Relaxed surfaces of CrMo3Si8 (P4/mmm)

Miller indices refer to the conventional cell with roughly a = 4.5 Å, c = 7.8 Å. A slab's termination, or an adsorbate's site, needn't be the most stable one. Unless it was free, the lattice is the bulk crystal's, which may come from another functional.

A (100) slab (2 Cr, 6 Mo and 16 Si atoms), relaxed in RPBE with the first 12 atoms held:
24
Lattice="4.5308 0 0 0 7.8296 0 0 0 21.3762" pbc="T T F"
Si 2.265 1.237 6.017
Si 0 2.568 6.046
Si 0 5.262 6.046
Si 2.265 6.592 6.017
Mo 2.265 3.915 6.108
Cr 0 0 6.223
Mo 2.265 0 8.305
Si 0 1.266 8.305
Si 2.265 2.616 8.305
Mo 0 3.915 8.305
Si 2.265 5.213 8.305
Si 0 6.564 8.305
Cr 0 0 10.541
Si 2.265 1.267 10.586
Si 0 2.588 10.579
Mo 2.265 3.915 10.576
Si 0 5.242 10.579
Si 2.265 6.563 10.586
Mo 2.265 0 12.742
Si 0 1.254 12.769
Mo 0 3.915 12.752
Si 0 6.575 12.769
Si 2.265 2.64 12.878
Si 2.265 5.189 12.878

A (100) slab (2 Cr, 6 Mo and 16 Si atoms), relaxed in RPBE with the first 12 atoms held:
24
Lattice="4.5308 0 0 0 7.8296 0 0 0 21.3762" pbc="T T F"
Si 2.265 2.638 6.01
Si 2.265 5.191 6.01
Mo 2.265 0 6.137
Si 0 1.257 6.102
Mo 0 3.915 6.128
Si 0 6.573 6.102
Cr 0 0 8.305
Si 2.265 1.266 8.305
Si 0 2.583 8.305
Mo 2.265 3.915 8.305
Si 0 5.247 8.305
Si 2.265 6.564 8.305
Mo 2.265 0 10.544
Si 0 1.272 10.566
Si 2.265 2.618 10.615
Mo 0 3.915 10.572
Si 2.265 5.211 10.615
Si 0 6.558 10.566
Cr 0 0 12.643
Si 0 2.565 12.839
Mo 2.265 3.915 12.789
Si 0 5.265 12.839
Si 2.265 1.229 12.859
Si 2.265 6.6 12.859

A (100) slab with H added as an adsorbate (4 Cr, 1 H, 12 Mo and 32 Si atoms), relaxed in RPBE with the first 24 atoms held:
49
Lattice="4.5308 7.8296 0 -4.5308 7.8296 0 0 0 21.3762" pbc="T T F"
Si 0 2.568 6.046
Si 0 5.262 6.046
Si -2.265 6.592 6.017
Si 2.265 6.592 6.017
Si -2.265 9.067 6.017
Si 2.265 9.067 6.017
Si 0 10.397 6.046
Si 0 13.091 6.046
Mo -2.265 3.915 6.108
Mo 2.265 3.915 6.108
Cr 0 0 6.223
Cr 0 7.83 6.223
Si 0 1.266 8.305
Mo 0 3.915 8.305
Si -2.265 5.213 8.305
Si 2.265 5.213 8.305
Si 0 6.564 8.305
Mo -2.265 7.83 8.305
Mo 2.265 7.83 8.305
Si 0 9.096 8.305
Si -2.265 10.446 8.305
Si 2.265 10.446 8.305
Mo 0 11.744 8.305
Si 0 14.393 8.305
Cr 0 0 10.534
Cr 0 7.835 10.533
Si 0 2.582 10.578
Mo -2.259 3.918 10.585
Mo 2.259 3.918 10.585
Si 0 5.254 10.573
Si -2.266 6.565 10.591
Si 2.266 6.565 10.591
Si -2.265 9.099 10.588
Si 2.265 9.099 10.588
Si 0 10.421 10.574
Si 0 13.074 10.573
Mo 0 11.749 12.747
Si 0 1.262 12.759
Mo 0 3.917 12.808
Si 0 6.573 12.756
Mo -2.264 7.835 12.751
Mo 2.264 7.835 12.751
Si 0 9.09 12.762
Si 0 14.408 12.764
Si -2.272 5.188 12.893
Si 2.272 5.188 12.893
Si -2.259 10.478 12.89
Si 2.259 10.478 12.89
H 0 3.884 14.568

A (100) slab with H added as an adsorbate (4 Cr, 1 H, 12 Mo and 32 Si atoms), relaxed in RPBE with the first 24 atoms held:
49
Lattice="4.5308 7.8296 0 -4.5308 7.8296 0 0 0 21.3762" pbc="T T F"
Si -2.265 5.191 6.01
Si 2.265 5.191 6.01
Si -2.265 10.468 6.01
Si 2.265 10.468 6.01
Si 0 1.257 6.102
Mo 0 3.915 6.128
Si 0 6.573 6.102
Mo -2.265 7.83 6.137
Mo 2.265 7.83 6.137
Si 0 9.087 6.102
Mo 0 11.744 6.128
Si 0 14.402 6.102
Cr 0 0 8.305
Si 0 2.583 8.305
Mo -2.265 3.915 8.305
Mo 2.265 3.915 8.305
Si 0 5.247 8.305
Si -2.265 6.564 8.305
Si 2.265 6.564 8.305
Cr 0 7.83 8.305
Si -2.265 9.096 8.305
Si 2.265 9.096 8.305
Si 0 10.412 8.305
Si 0 13.076 8.305
Mo -2.265 7.827 10.546
Mo 2.267 7.828 10.529
Si -0.003 1.27 10.562
Mo -0.001 3.913 10.589
Si -2.263 5.21 10.621
Si 2.266 5.214 10.611
Si 0.001 6.56 10.553
Si 0.001 9.105 10.561
Si -2.269 10.445 10.618
Si 2.262 10.448 10.622
Mo -0.008 11.744 10.566
Si 0.002 14.391 10.564
Cr -0.003 0.008 12.649
Cr 0.006 7.833 12.629
Mo -2.254 3.898 12.813
Si 0.048 5.324 12.838
Si 2.253 9.031 12.835
Si 0.011 10.399 12.848
Mo -2.256 11.753 12.782
Si 0.026 13.097 12.832
Si 0.04 2.568 12.878
Si -2.247 6.603 12.867
Si 2.281 6.603 12.851
Si -2.235 9.049 12.869
H -1.037 3.396 14.095

A (100) slab with OH added as an adsorbate (4 Cr, 1 H, 12 Mo, 1 O and 32 Si atoms), relaxed in RPBE with the first 24 atoms held:
50
Lattice="4.5308 7.8296 0 -4.5308 7.8296 0 0 0 21.3762" pbc="T T F"
Si -2.265 5.191 6.01
Si 2.265 5.191 6.01
Si -2.265 10.468 6.01
Si 2.265 10.468 6.01
Si 0 1.257 6.102
Mo 0 3.915 6.128
Si 0 6.573 6.102
Mo -2.265 7.83 6.137
Mo 2.265 7.83 6.137
Si 0 9.087 6.102
Mo 0 11.744 6.128
Si 0 14.402 6.102
Cr 0 0 8.305
Si 0 2.583 8.305
Mo -2.265 3.915 8.305
Mo 2.265 3.915 8.305
Si 0 5.247 8.305
Si -2.265 6.564 8.305
Si 2.265 6.564 8.305
Cr 0 7.83 8.305
Si -2.265 9.096 8.305
Si 2.265 9.096 8.305
Si 0 10.412 8.305
Si 0 13.076 8.305
Si 0.003 6.557 10.549
Mo -2.266 7.828 10.521
Mo 2.267 7.832 10.548
Si 0.009 1.273 10.568
Mo 0.005 3.91 10.601
Si -2.268 5.213 10.603
Si 2.267 5.209 10.635
Si 0.001 9.109 10.554
Si 2.269 10.446 10.617
Si -2.267 10.456 10.629
Mo -0.002 11.746 10.56
Si -0.001 14.389 10.559
Cr -4.518 7.832 12.643
Cr -0.006 7.828 12.62
Si -0.044 5.345 12.814
Si -2.28 6.587 12.831
Si -2.217 9.026 12.791
Si -0.008 10.396 12.836
Mo -2.244 11.738 12.84
Mo 2.236 11.763 12.771
Si -0.044 13.095 12.82
Si 2.242 6.592 12.864
Si 2.221 9.05 12.879
Si -0.138 2.492 12.99
O 0.682 3.084 14.481
H 1.109 2.33 14.939

A (100) slab with OH added as an adsorbate (4 Cr, 1 H, 12 Mo, 1 O and 32 Si atoms), relaxed in RPBE with the first 24 atoms held:
50
Lattice="4.5308 7.8296 0 -4.5308 7.8296 0 0 0 21.3762" pbc="T T F"
Si 0 2.568 6.046
Si 0 5.262 6.046
Si -2.265 6.592 6.017
Si 2.265 6.592 6.017
Si -2.265 9.067 6.017
Si 2.265 9.067 6.017
Si 0 10.397 6.046
Si 0 13.091 6.046
Mo -2.265 3.915 6.108
Mo 2.265 3.915 6.108
Cr 0 0 6.223
Cr 0 7.83 6.223
Si 0 1.266 8.305
Mo 0 3.915 8.305
Si -2.265 5.213 8.305
Si 2.265 5.213 8.305
Si 0 6.564 8.305
Mo -2.265 7.83 8.305
Mo 2.265 7.83 8.305
Si 0 9.096 8.305
Si -2.265 10.446 8.305
Si 2.265 10.446 8.305
Mo 0 11.744 8.305
Si 0 14.393 8.305
Cr 0.003 7.829 10.546
Cr 4.529 7.828 10.52
Si 0 2.607 10.586
Mo -2.262 3.918 10.564
Si 0 5.237 10.598
Si -2.262 6.561 10.575
Si 2.263 6.56 10.571
Si -2.271 9.098 10.584
Si 2.259 9.106 10.572
Si -0.007 10.416 10.591
Mo -2.267 11.738 10.598
Si 0.006 13.071 10.571
Si -0.012 1.221 12.684
Mo -2.269 7.826 12.727
Mo 2.27 7.834 12.718
Mo 0.012 11.765 12.749
Mo -0.01 3.901 12.818
Si 2.314 5.255 12.832
Si 0.008 6.576 12.777
Si 0.016 9.084 12.808
Si 0 14.4 12.758
Si -2.226 5.191 12.854
Si 2.271 10.467 12.864
Si -2.144 10.425 13.048
O 1.494 3.086 14.541
H 1.074 2.303 14.953

A (100) slab with OH added as an adsorbate (4 Cr, 1 H, 12 Mo, 1 O and 32 Si atoms), relaxed in RPBE with the first 24 atoms held:
50
Lattice="4.5308 7.8296 0 -4.5308 7.8296 0 0 0 21.3762" pbc="T T F"
Si -2.265 5.191 6.01
Si 2.265 5.191 6.01
Si -2.265 10.468 6.01
Si 2.265 10.468 6.01
Si 0 1.257 6.102
Mo 0 3.915 6.128
Si 0 6.573 6.102
Mo -2.265 7.83 6.137
Mo 2.265 7.83 6.137
Si 0 9.087 6.102
Mo 0 11.744 6.128
Si 0 14.402 6.102
Cr 0 0 8.305
Si 0 2.583 8.305
Mo -2.265 3.915 8.305
Mo 2.265 3.915 8.305
Si 0 5.247 8.305
Si -2.265 6.564 8.305
Si 2.265 6.564 8.305
Cr 0 7.83 8.305
Si -2.265 9.096 8.305
Si 2.265 9.096 8.305
Si 0 10.412 8.305
Si 0 13.076 8.305
Si 0 6.56 10.55
Mo -2.265 7.83 10.538
Mo 2.265 7.83 10.538
Si 0 9.106 10.549
Si 0 1.265 10.557
Mo 0 3.908 10.608
Si -2.267 5.211 10.619
Si 2.267 5.211 10.619
Si -2.265 10.452 10.622
Si 2.265 10.452 10.622
Mo 0 11.748 10.553
Si 0 14.383 10.55
Cr 0 7.834 12.631
Cr 0 15.64 12.631
Si 0 5.363 12.799
Si -2.248 9.061 12.835
Si 2.248 9.061 12.835
Si 0 10.375 12.81
Mo -2.229 11.748 12.798
Mo 2.229 11.748 12.798
Si 0 13.103 12.817
Si -2.27 6.589 12.854
Si 2.27 6.589 12.854
Si 0 2.421 12.972
O 0 2.986 14.627
H 0 2.253 15.274
